Relaxed structures: Fm-3m CeO2(110) on Pnma CaTiO3(001)

2 cells of CeO2(110) on 1 of CaTiO3(001), with [001] along [100]; the film is strained by +0.4% and −0.6% in the plane and +0.4% along its normal. The learned potential PET-MAD placed the film on the substrate, for up to three pairs of terminations. DFT then relaxed up to 6 Å on each side of the interface, with the rest of the substrate held and the rest of the film rigid, and the same atoms of each slab alone.

The strained slab of Fm-3m CeO2(110) alone (20 Ce and 40 O atoms), relaxed in r2SCAN+rVV10:
60
Lattice="5.4441 0 0 0 7.62 0 0 0 30.24" pbc="T T F"
O 2.742 1.908 6.503
O 5.321 1.909 6.504
O 2.742 5.719 6.503
O 5.322 5.718 6.504
Ce 4.031 0.003 6.639
Ce 4.032 3.813 6.639
Ce 1.31 1.909 8.305
Ce 1.31 5.719 8.304
O 2.678 0.004 8.394
O 5.385 0.004 8.393
O 2.678 3.814 8.393
O 5.385 3.814 8.393
Ce 4.032 0.003 10.345
O 2.672 1.909 10.313
O 5.394 1.909 10.313
Ce 4.033 3.813 10.345
O 2.672 5.719 10.313
O 5.394 5.719 10.312
O 2.674 0.003 12.234
O 5.392 0.004 12.233
Ce 1.311 1.909 12.233
O 2.674 3.813 12.234
O 5.392 3.814 12.233
Ce 1.311 5.719 12.233
Ce 4.033 0.004 14.158
O 2.67 1.909 14.157
O 5.396 1.908 14.158
Ce 4.033 3.814 14.158
O 2.67 5.719 14.157
O 5.396 5.718 14.158
O 2.674 0.003 16.082
O 5.392 0.004 16.081
Ce 1.311 1.909 16.081
O 2.674 3.813 16.082
O 5.392 3.814 16.081
Ce 1.311 5.719 16.081
Ce 4.033 0.004 18.005
O 2.67 1.909 18.005
O 5.396 1.908 18.006
Ce 4.033 3.814 18.005
O 2.67 5.719 18.005
O 5.396 5.718 18.006
O 2.673 0.003 19.92
O 5.396 0.004 19.918
Ce 1.311 1.913 19.872
O 2.673 3.812 19.92
O 5.396 3.814 19.918
Ce 1.311 5.723 19.872
O 2.657 1.907 21.835
O 5.395 1.909 21.839
O 2.657 5.717 21.835
O 5.395 5.719 21.839
Ce 4.031 0.005 21.947
Ce 4.031 3.815 21.947
Ce 1.31 1.912 23.589
Ce 1.31 5.722 23.589
O 0.023 0.005 23.721
O 0.023 3.815 23.721
O 2.607 3.809 23.717
O 2.607 7.619 23.717
